Relaxed structures from a DFT study of Be on Cu's site at the top of the slip by 1/2[1-10] on (110) in Cu (Fm-3m)

They can include metastable forms and reference structures, such as a clean host or a free molecule. Learned potentials proposed many of the starting structures, and made any amorphous part.

A guest at one site (BeCu135), relaxed in r2SCAN with the slip held:
136
Lattice="5.0568 -7.1514 0 5.0568 7.1514 0 0 -1.7878 21.5596" pbc="T T T"
Cu 3.793 -5.362 0.718
Cu 6.32 -5.362 0.718
Cu 1.263 -1.788 0.719
Cu 3.791 -1.787 0.72
Cu 6.322 -1.787 0.72
Cu 8.85 -1.788 0.719
Cu 3.792 1.786 0.722
Cu 6.322 1.786 0.722
Cu 5.057 -7.151 1.978
Cu 2.528 -3.576 1.985
Cu 5.057 -3.572 1.986
Cu 7.585 -3.576 1.985
Cu 2.526 0 1.987
Cu 5.057 0 1.989
Cu 7.587 0 1.987
Cu 5.057 3.572 1.989
Cu 3.793 -5.36 3.251
Cu 6.32 -5.36 3.251
Cu 1.263 -1.791 3.252
Cu 3.791 -1.785 3.257
Cu 6.322 -1.785 3.257
Cu 8.85 -1.791 3.252
Cu 3.791 1.785 3.259
Cu 6.322 1.785 3.259
Cu 5.057 -7.151 4.497
Cu 2.529 -3.576 4.516
Cu 5.057 -3.567 4.52
Cu 7.585 -3.576 4.516
Cu 2.524 0 4.521
Cu 5.057 0 4.524
Cu 7.589 0 4.521
Cu 5.057 3.567 4.523
Cu 3.794 -5.353 5.783
Cu 6.319 -5.353 5.783
Cu 1.262 -1.798 5.783
Cu 3.79 -1.785 5.798
Cu 6.324 -1.785 5.798
Cu 8.851 -1.798 5.783
Cu 3.79 1.785 5.799
Cu 6.323 1.785 5.799
Cu 5.057 -7.151 6.991
Cu 2.528 -3.576 7.039
Cu 7.586 -3.576 7.039
Cu 2.523 0 7.042
Cu 5.057 0 7.046
Cu 7.59 0 7.042
Cu 5.057 -3.559 7.052
Cu 5.057 3.558 7.055
Cu 3.817 -5.369 8.344
Cu 6.296 -5.369 8.344
Cu 1.239 -1.783 8.343
Cu 8.875 -1.783 8.343
Cu 3.783 -1.774 8.371
Cu 6.331 -1.774 8.371
Cu 3.783 1.774 8.372
Cu 6.33 1.774 8.372
Be 5.057 -7.15 9.223
Cu 2.528 -3.575 9.494
Cu 5.057 -3.585 9.541
Cu 7.586 -3.575 9.494
Cu 2.39 -0.001 9.513
Cu 5.057 -0.001 9.512
Cu 7.724 -0.001 9.513
Cu 5.057 3.585 9.545
Cu 5.057 -5.578 10.798
Cu 5.057 5.581 10.796
Cu 2.57 -1.783 10.979
Cu 5.057 -1.782 10.996
Cu 7.543 -1.783 10.979
Cu 2.572 1.783 10.978
Cu 5.057 1.78 10.998
Cu 7.541 1.783 10.978
Cu 3.81 -3.631 12.074
Cu 6.303 -3.631 12.074
Cu 3.812 3.631 12.076
Cu 6.302 3.631 12.076
Cu 1.301 0.001 12.158
Cu 3.806 -0.001 12.161
Cu 6.308 -0.001 12.161
Cu 8.812 0.001 12.158
Cu 5.057 -5.377 13.388
Cu 2.541 -1.807 13.435
Cu 5.057 -1.818 13.439
Cu 7.572 -1.807 13.435
Cu 2.543 1.807 13.435
Cu 5.057 1.816 13.44
Cu 7.571 1.807 13.435
Cu 5.057 5.379 13.388
Cu 3.795 -3.59 14.67
Cu 6.318 -3.59 14.67
Cu 1.27 0.001 14.677
Cu 3.798 -0.001 14.686
Cu 6.316 -0.001 14.686
Cu 8.843 0.001 14.677
Cu 3.796 3.591 14.671
Cu 6.317 3.591 14.671
Cu 5.057 -5.369 15.937
Cu 2.532 -1.791 15.949
Cu 7.581 -1.791 15.949
Cu 2.533 1.791 15.949
Cu 7.58 1.791 15.949
Cu 5.057 5.371 15.938
Cu 5.057 -1.796 15.951
Cu 5.057 1.794 15.951
Cu 3.793 -3.58 17.209
Cu 6.321 -3.58 17.209
Cu 1.266 0.001 17.209
Cu 3.794 -0.001 17.213
Cu 6.32 -0.001 17.213
Cu 8.848 0.001 17.209
Cu 3.794 3.58 17.21
Cu 6.32 3.58 17.21
Cu 5.057 -5.365 18.475
Cu 2.529 -1.788 18.479
Cu 5.057 -1.79 18.479
Cu 7.585 -1.788 18.479
Cu 2.53 1.788 18.479
Cu 5.057 1.789 18.479
Cu 7.584 1.788 18.479
Cu 5.057 5.366 18.475
Cu 3.792 -3.576 19.745
Cu 6.322 -3.576 19.745
Cu 1.265 0.001 19.744
Cu 3.793 -0.001 19.747
Cu 6.32 -0.001 19.747
Cu 8.849 0.001 19.744
Cu 3.793 3.576 19.745
Cu 6.32 3.576 19.745
Cu 5.057 -5.362 21.01
Cu 2.528 -1.788 21.012
Cu 5.057 -1.789 21.014
Cu 7.586 -1.788 21.012
Cu 2.529 1.788 21.012
Cu 5.057 1.787 21.013
Cu 7.585 1.788 21.012
Cu 5.057 5.365 21.008

A guest at one site (BeCu135), relaxed in r2SCAN with the slip held:
136
Lattice="5.0568 -7.1514 0 5.0568 7.1514 0 0 -1.7878 21.5596" pbc="T T T"
Cu 3.793 -5.363 0.716
Cu 6.321 -5.364 0.717
Cu 1.264 -1.788 0.718
Cu 3.793 -1.788 0.718
Cu 6.321 -1.788 0.716
Cu 8.849 -1.788 0.718
Cu 3.792 1.788 0.716
Cu 6.321 1.788 0.718
Cu 5.057 -7.152 1.983
Cu 2.529 -3.576 1.983
Cu 5.057 -3.575 1.983
Cu 7.585 -3.575 1.983
Cu 2.528 -0.001 1.983
Cu 5.056 0 1.982
Cu 7.586 0 1.982
Cu 5.056 3.576 1.983
Cu 3.794 -5.363 3.246
Cu 1.264 -1.789 3.25
Cu 6.321 -1.786 3.248
Cu 3.792 1.788 3.246
Cu 6.321 -5.364 3.251
Cu 3.793 -1.788 3.252
Cu 8.849 -1.788 3.252
Cu 6.321 1.788 3.25
Cu 5.058 -7.154 4.511
Cu 2.529 -3.574 4.512
Cu 5.058 -3.574 4.511
Cu 7.584 -3.574 4.511
Cu 2.527 -0.002 4.511
Cu 5.057 -0.002 4.511
Cu 7.585 -0.002 4.511
Cu 5.057 3.578 4.512
Cu 3.791 -5.363 5.769
Cu 6.321 -5.364 5.792
Cu 1.264 -1.789 5.785
Cu 3.793 -1.788 5.79
Cu 6.321 -1.787 5.783
Cu 8.849 -1.788 5.79
Cu 3.795 1.788 5.769
Cu 6.321 1.788 5.784
Cu 5.072 -7.138 7.026
Cu 2.532 -3.573 7.03
Cu 5.072 -3.589 7.027
Cu 7.57 -3.589 7.027
Cu 2.513 0.013 7.026
Cu 5.053 -0.002 7.029
Cu 7.589 -0.002 7.029
Cu 5.054 3.578 7.03
Cu 3.819 -5.363 8.306
Be 6.321 -5.363 8.272
Cu 3.766 1.788 8.306
Cu 6.321 1.788 8.335
Cu 1.264 -1.797 8.353
Cu 3.792 -1.788 8.355
Cu 6.321 -1.779 8.351
Cu 8.85 -1.788 8.355
Cu 5.095 -7.094 9.451
Cu 2.547 -3.591 9.495
Cu 5.095 -3.633 9.452
Cu 7.547 -3.633 9.452
Cu 5.038 0.014 9.493
Cu 7.604 0.014 9.493
Cu 2.49 0.057 9.451
Cu 5.038 3.561 9.495
Cu 2.529 -1.759 10.939
Cu 5.056 -1.816 10.939
Cu 7.586 -1.816 10.939
Cu 5.056 5.392 10.939
Cu 5.045 -5.364 10.998
Cu 2.541 1.788 10.998
Cu 5.068 1.787 10.993
Cu 7.574 1.787 10.993
Cu 3.782 -3.566 12.125
Cu 6.321 -3.577 12.133
Cu 1.264 0.002 12.134
Cu 3.802 -0.01 12.126
Cu 6.321 -0.024 12.117
Cu 8.84 -0.01 12.126
Cu 3.803 3.586 12.125
Cu 6.321 3.598 12.116
Cu 5.052 -5.363 13.446
Cu 2.528 -1.784 13.43
Cu 5.056 -1.792 13.429
Cu 7.586 -1.792 13.429
Cu 2.533 1.788 13.446
Cu 5.061 1.788 13.44
Cu 7.581 1.788 13.44
Cu 5.057 5.367 13.43
Cu 3.791 -3.573 14.683
Cu 6.321 -3.575 14.685
Cu 1.264 0 14.686
Cu 3.794 -0.002 14.683
Cu 6.321 -0.004 14.679
Cu 8.848 -0.002 14.683
Cu 3.794 3.578 14.683
Cu 6.321 3.579 14.68
Cu 5.056 -5.363 15.957
Cu 2.528 -1.787 15.953
Cu 5.056 -1.788 15.952
Cu 7.586 -1.788 15.952
Cu 2.529 1.788 15.957
Cu 5.057 1.788 15.953
Cu 7.585 1.788 15.953
Cu 5.057 5.364 15.953
Cu 3.792 -3.576 17.214
Cu 6.321 -3.575 17.215
Cu 1.264 0 17.216
Cu 3.792 0 17.214
Cu 6.321 0 17.213
Cu 8.85 0 17.214
Cu 3.793 3.576 17.214
Cu 6.321 3.576 17.213
Cu 5.057 -5.363 18.482
Cu 2.528 -1.788 18.481
Cu 5.056 -1.787 18.48
Cu 7.586 -1.787 18.48
Cu 2.528 1.788 18.482
Cu 5.057 1.788 18.481
Cu 7.585 1.788 18.481
Cu 5.057 5.363 18.481
Cu 3.793 -3.576 19.746
Cu 6.321 -3.575 19.746
Cu 1.264 0 19.747
Cu 3.792 0 19.746
Cu 6.321 0 19.746
Cu 8.85 0 19.746
Cu 3.793 3.576 19.746
Cu 6.321 3.575 19.746
Cu 5.057 -5.364 21.012
Cu 2.528 -1.788 21.012
Cu 5.057 -1.787 21.011
Cu 7.585 -1.787 21.011
Cu 2.528 1.788 21.012
Cu 5.056 1.788 21.012
Cu 7.586 1.788 21.012
Cu 5.057 5.363 21.012

A guest at one site (BeCu135), relaxed in r2SCAN with the slip held:
136
Lattice="5.0568 -7.1514 0 5.0568 7.1514 0 0 -1.7878 21.5596" pbc="T T T"
Cu 3.793 -5.364 0.721
Cu 6.321 -5.364 0.721
Cu 1.264 -1.787 0.722
Cu 3.792 -1.788 0.717
Cu 6.321 -1.788 0.717
Cu 8.849 -1.787 0.722
Cu 3.792 1.788 0.718
Cu 6.321 1.788 0.718
Cu 5.057 -7.151 1.996
Cu 2.529 -3.576 1.986
Cu 5.057 -3.577 1.983
Cu 7.585 -3.576 1.986
Cu 2.528 0 1.983
Cu 5.057 0 1.981
Cu 7.586 0 1.983
Cu 5.057 3.577 1.985
Cu 3.792 -1.789 3.249
Cu 6.321 -1.789 3.249
Cu 3.792 1.789 3.249
Cu 6.321 1.789 3.249
Cu 3.795 -5.365 3.257
Cu 6.319 -5.365 3.257
Cu 1.262 -1.787 3.257
Cu 8.851 -1.787 3.257
Cu 2.529 -3.576 4.515
Cu 5.057 -3.576 4.513
Cu 7.585 -3.576 4.515
Cu 2.528 0 4.507
Cu 5.057 0 4.508
Cu 7.585 0 4.507
Cu 5.057 3.575 4.514
Cu 5.057 -7.151 4.551
Cu 3.81 -5.383 5.795
Cu 6.304 -5.383 5.795
Cu 1.247 -1.768 5.794
Cu 3.786 -1.781 5.778
Cu 6.327 -1.781 5.778
Cu 8.867 -1.768 5.794
Cu 3.787 1.781 5.78
Cu 6.327 1.781 5.78
Be 5.057 -7.15 7.014
Cu 2.528 -3.576 7.015
Cu 5.057 -3.562 7.018
Cu 7.585 -3.576 7.015
Cu 2.491 0 7.024
Cu 5.057 0 7.023
Cu 7.623 0 7.024
Cu 5.057 3.562 7.02
Cu 3.803 -5.37 8.304
Cu 6.31 -5.37 8.304
Cu 1.253 -1.781 8.302
Cu 3.789 -1.783 8.329
Cu 6.325 -1.783 8.329
Cu 8.86 -1.781 8.302
Cu 3.789 1.783 8.331
Cu 6.325 1.783 8.331
Cu 5.057 -7.152 9.395
Cu 2.528 -3.575 9.473
Cu 5.057 -3.58 9.482
Cu 7.586 -3.575 9.473
Cu 2.516 -0.001 9.49
Cu 5.057 0 9.488
Cu 7.597 -0.001 9.49
Cu 5.057 3.581 9.484
Cu 5.057 -5.392 10.949
Cu 5.057 5.392 10.95
Cu 2.534 -1.793 10.973
Cu 5.057 -1.791 10.972
Cu 7.579 -1.793 10.973
Cu 2.535 1.793 10.972
Cu 5.057 1.791 10.973
Cu 7.579 1.793 10.972
Cu 3.796 -3.585 12.122
Cu 6.317 -3.585 12.122
Cu 1.271 0 12.129
Cu 3.794 0 12.128
Cu 6.319 0 12.128
Cu 8.842 0 12.129
Cu 3.797 3.585 12.123
Cu 6.317 3.585 12.123
Cu 5.057 -5.367 13.429
Cu 2.531 -1.79 13.438
Cu 5.057 -1.791 13.436
Cu 7.583 -1.79 13.438
Cu 2.531 1.79 13.437
Cu 5.057 1.791 13.437
Cu 7.583 1.79 13.437
Cu 5.057 5.367 13.43
Cu 3.793 -3.578 14.682
Cu 6.321 -3.578 14.682
Cu 1.265 0 14.683
Cu 3.793 0 14.684
Cu 6.32 0 14.684
Cu 8.849 0 14.683
Cu 3.793 3.578 14.683
Cu 6.32 3.578 14.683
Cu 5.057 -5.364 15.951
Cu 2.529 -1.788 15.954
Cu 5.057 -1.789 15.953
Cu 7.585 -1.788 15.954
Cu 2.529 1.788 15.954
Cu 5.057 1.788 15.954
Cu 7.585 1.788 15.954
Cu 5.057 5.365 15.953
Cu 3.792 -3.576 17.214
Cu 6.321 -3.576 17.214
Cu 1.264 0 17.215
Cu 3.793 0 17.216
Cu 6.321 0 17.216
Cu 8.849 0 17.215
Cu 3.793 3.576 17.216
Cu 6.321 3.576 17.216
Cu 5.057 -5.364 18.48
Cu 2.528 -1.788 18.482
Cu 5.057 -1.788 18.481
Cu 7.585 -1.788 18.482
Cu 2.528 1.788 18.482
Cu 5.057 1.788 18.483
Cu 7.585 1.788 18.482
Cu 5.057 5.364 18.483
Cu 3.793 -3.576 19.746
Cu 6.321 -3.576 19.746
Cu 1.264 -0.001 19.748
Cu 3.793 0 19.747
Cu 6.321 0 19.747
Cu 8.849 -0.001 19.748
Cu 3.793 3.576 19.749
Cu 6.321 3.576 19.749
Cu 5.057 -5.365 21.012
Cu 2.529 -1.788 21.013
Cu 5.057 -1.788 21.011
Cu 7.585 -1.788 21.013
Cu 2.528 1.788 21.013
Cu 5.057 1.789 21.014
Cu 7.585 1.788 21.013
Cu 5.057 5.364 21.018

A guest at one site (BeCu135), relaxed in r2SCAN with the slip held:
136
Lattice="5.0568 -7.1514 0 5.0568 7.1514 0 0 -1.7878 21.5596" pbc="T T T"
Cu 3.826 -5.364 0.714
Be 6.321 -5.363 0.714
Cu 1.264 -1.793 0.715
Cu 3.793 -1.788 0.714
Cu 6.321 -1.783 0.713
Cu 8.849 -1.788 0.714
Cu 3.759 1.788 0.714
Cu 6.321 1.788 0.714
Cu 5.073 -7.129 1.958
Cu 2.533 -3.579 1.975
Cu 5.074 -3.598 1.959
Cu 7.568 -3.598 1.959
Cu 2.512 0.023 1.958
Cu 5.052 0.003 1.974
Cu 7.59 0.003 1.974
Cu 5.052 3.573 1.975
Cu 3.791 -5.364 3.243
Cu 6.321 -5.363 3.205
Cu 1.264 -1.785 3.237
Cu 3.792 -1.788 3.233
Cu 6.321 -1.79 3.235
Cu 8.85 -1.788 3.233
Cu 3.794 1.787 3.243
Cu 6.321 1.787 3.241
Cu 5.058 -7.15 4.493
Cu 2.528 -3.574 4.499
Cu 5.058 -3.577 4.493
Cu 7.583 -3.577 4.493
Cu 2.527 0.001 4.493
Cu 5.057 -0.002 4.499
Cu 7.585 -0.002 4.499
Cu 5.057 3.577 4.499
Cu 3.793 -5.364 5.769
Cu 6.321 -5.363 5.76
Cu 1.264 -1.787 5.769
Cu 3.792 -1.788 5.766
Cu 6.321 -1.789 5.767
Cu 8.85 -1.788 5.766
Cu 3.792 1.788 5.769
Cu 6.321 1.788 5.77
Cu 5.057 -7.151 7.013
Cu 2.529 -3.576 7.016
Cu 5.057 -3.576 7.012
Cu 7.585 -3.576 7.012
Cu 2.528 0 7.013
Cu 5.056 0 7.015
Cu 7.586 0 7.015
Cu 5.056 3.576 7.016
Cu 3.793 -5.364 8.326
Cu 6.321 -5.364 8.323
Cu 1.264 -1.787 8.326
Cu 3.792 -1.788 8.325
Cu 6.321 -1.788 8.324
Cu 8.85 -1.788 8.325
Cu 3.792 1.788 8.326
Cu 6.321 1.788 8.326
Cu 5.057 -7.151 9.482
Cu 2.529 -3.575 9.483
Cu 5.057 -3.576 9.481
Cu 7.585 -3.576 9.481
Cu 2.528 0 9.482
Cu 5.056 0 9.483
Cu 7.586 0 9.483
Cu 5.057 3.576 9.483
Cu 5.057 -5.364 10.975
Cu 2.528 -1.788 10.976
Cu 5.056 -1.788 10.975
Cu 7.586 -1.788 10.975
Cu 2.529 1.788 10.975
Cu 5.057 1.788 10.976
Cu 7.585 1.788 10.976
Cu 5.057 5.364 10.976
Cu 3.793 -3.576 12.133
Cu 6.321 -3.576 12.132
Cu 1.264 0 12.133
Cu 3.792 0 12.133
Cu 6.321 0 12.133
Cu 8.85 0 12.133
Cu 3.792 3.576 12.133
Cu 6.321 3.576 12.134
Cu 5.057 -5.364 13.444
Cu 2.528 -1.788 13.445
Cu 5.057 -1.788 13.443
Cu 7.585 -1.788 13.443
Cu 2.528 1.787 13.444
Cu 5.056 1.788 13.443
Cu 7.586 1.788 13.443
Cu 5.057 5.364 13.445
Cu 3.793 -3.576 14.691
Cu 6.321 -3.576 14.69
Cu 1.264 0 14.693
Cu 3.792 0 14.69
Cu 6.321 0 14.689
Cu 8.85 0 14.69
Cu 3.792 3.576 14.691
Cu 6.321 3.576 14.691
Cu 5.057 -5.364 15.962
Cu 2.528 -1.787 15.963
Cu 5.056 -1.788 15.959
Cu 7.586 -1.788 15.959
Cu 2.528 1.787 15.962
Cu 5.056 1.788 15.96
Cu 7.586 1.788 15.96
Cu 5.057 5.364 15.963
Cu 3.793 -3.576 17.223
Cu 6.321 -3.576 17.22
Cu 1.264 0 17.229
Cu 3.792 0 17.221
Cu 6.321 0 17.219
Cu 8.85 0 17.221
Cu 3.792 3.576 17.223
Cu 6.321 3.576 17.222
Cu 5.059 -5.365 18.493
Cu 2.527 -1.787 18.493
Cu 5.057 -1.789 18.486
Cu 7.585 -1.789 18.486
Cu 2.527 1.786 18.493
Cu 5.057 1.79 18.486
Cu 7.585 1.79 18.486
Cu 5.058 5.365 18.493
Cu 3.794 0 19.747
Cu 6.321 0 19.748
Cu 8.848 0 19.747
Cu 3.793 -3.576 19.757
Cu 6.321 -3.579 19.753
Cu 1.264 0 19.784
Cu 3.793 3.576 19.757
Cu 6.321 3.578 19.755
Cu 5.073 -5.386 21.03
Cu 0.017 -1.765 21.029
Cu 2.512 -1.765 21.029
Cu 5.052 -1.785 21.013
Cu 7.59 -1.785 21.013
Cu 2.512 1.765 21.03
Cu 5.052 1.785 21.014
Cu 7.59 1.785 21.014

A guest at one site (BeCu135), relaxed in r2SCAN with the slip held:
136
Lattice="5.0568 -7.1514 0 5.0568 7.1514 0 0 -1.7878 21.5596" pbc="T T T"
Cu 3.809 -5.341 0.694
Cu 6.304 -5.341 0.694
Cu 1.269 -1.791 0.711
Cu 3.809 -1.81 0.695
Cu 6.304 -1.81 0.695
Cu 8.845 -1.791 0.711
Cu 3.788 1.791 0.71
Cu 6.325 1.791 0.71
Cu 5.057 -3.575 1.939
Cu 5.057 -7.148 1.971
Cu 2.527 -3.576 1.977
Cu 7.586 -3.576 1.977
Cu 2.528 0 1.968
Cu 5.057 -0.003 1.97
Cu 7.585 0 1.968
Cu 5.057 3.575 1.975
Cu 3.794 -5.362 3.233
Cu 6.319 -5.362 3.233
Cu 1.264 -1.786 3.239
Cu 3.794 -1.789 3.233
Cu 6.319 -1.789 3.233
Cu 8.849 -1.786 3.239
Cu 3.792 1.786 3.239
Cu 6.321 1.786 3.239
Cu 5.057 -7.151 4.5
Cu 2.529 -3.576 4.499
Cu 5.057 -3.576 4.49
Cu 7.584 -3.576 4.499
Cu 2.528 0 4.497
Cu 5.057 -0.001 4.498
Cu 7.585 0 4.497
Cu 5.057 3.575 4.501
Cu 3.793 -5.363 5.767
Cu 6.321 -5.363 5.767
Cu 1.264 -1.788 5.77
Cu 3.793 -1.788 5.767
Cu 6.321 -1.788 5.767
Cu 8.849 -1.788 5.77
Cu 3.792 1.788 5.769
Cu 6.321 1.788 5.769
Cu 5.057 -7.151 7.016
Cu 2.529 -3.576 7.016
Cu 5.057 -3.576 7.013
Cu 7.585 -3.576 7.016
Cu 2.528 0 7.015
Cu 5.057 0 7.015
Cu 7.585 0 7.015
Cu 5.057 3.575 7.017
Cu 3.793 -5.363 8.326
Cu 6.321 -5.363 8.326
Cu 1.264 -1.788 8.327
Cu 3.793 -1.788 8.325
Cu 6.321 -1.788 8.325
Cu 8.849 -1.788 8.327
Cu 3.792 1.788 8.326
Cu 6.321 1.788 8.326
Cu 5.057 -7.151 9.484
Cu 2.529 -3.576 9.484
Cu 5.057 -3.576 9.483
Cu 7.585 -3.576 9.484
Cu 2.528 0 9.484
Cu 5.057 0 9.483
Cu 7.585 0 9.484
Cu 5.057 3.576 9.484
Cu 5.057 -5.363 10.977
Cu 2.529 -1.788 10.977
Cu 5.057 -1.788 10.976
Cu 7.585 -1.788 10.977
Cu 2.528 1.788 10.976
Cu 5.057 1.788 10.976
Cu 7.586 1.788 10.976
Cu 5.057 5.364 10.977
Cu 3.793 -3.576 12.134
Cu 6.321 -3.576 12.134
Cu 1.264 0 12.135
Cu 3.792 0 12.133
Cu 6.321 0 12.133
Cu 8.85 0 12.135
Cu 3.792 3.576 12.134
Cu 6.321 3.576 12.134
Cu 5.057 -5.364 13.447
Cu 2.529 -1.788 13.445
Cu 5.057 -1.788 13.444
Cu 7.585 -1.788 13.445
Cu 2.528 1.788 13.444
Cu 5.057 1.788 13.443
Cu 7.585 1.788 13.444
Cu 5.057 5.364 13.445
Cu 3.793 -3.576 14.693
Cu 6.321 -3.576 14.693
Cu 1.264 0 14.693
Cu 3.792 0 14.69
Cu 6.321 0 14.69
Cu 8.849 0 14.693
Cu 3.792 3.576 14.691
Cu 6.321 3.576 14.691
Cu 5.057 -5.363 15.97
Cu 2.529 -1.788 15.963
Cu 5.057 -1.789 15.96
Cu 7.585 -1.788 15.963
Cu 2.528 1.788 15.961
Cu 5.057 1.788 15.959
Cu 7.586 1.788 15.961
Cu 5.057 5.364 15.962
Cu 3.794 -3.577 17.227
Cu 6.319 -3.577 17.227
Cu 1.263 0.001 17.227
Cu 3.793 -0.001 17.221
Cu 6.321 -0.001 17.221
Cu 8.851 0.001 17.227
Cu 3.792 3.577 17.221
Cu 6.321 3.577 17.221
Cu 5.057 -5.364 18.521
Cu 2.529 -1.788 18.493
Cu 5.057 -1.791 18.489
Cu 7.585 -1.788 18.493
Cu 2.529 1.788 18.483
Cu 5.057 1.788 18.485
Cu 7.584 1.788 18.483
Cu 5.057 5.366 18.49
Cu 3.788 0.003 19.749
Cu 6.326 0.003 19.749
Cu 3.788 3.573 19.75
Cu 6.325 3.573 19.75
Cu 3.809 -3.598 19.766
Cu 6.304 -3.598 19.766
Cu 1.247 0.022 19.765
Cu 8.866 0.022 19.765
Cu 2.562 -5.364 21.01
Be 5.057 -5.364 21.01
Cu 7.551 -5.364 21.01
Cu 2.528 -1.788 21.01
Cu 5.057 -1.783 21.009
Cu 7.585 -1.788 21.01
Cu 5.057 1.788 21.01
Cu 5.057 5.358 21.011
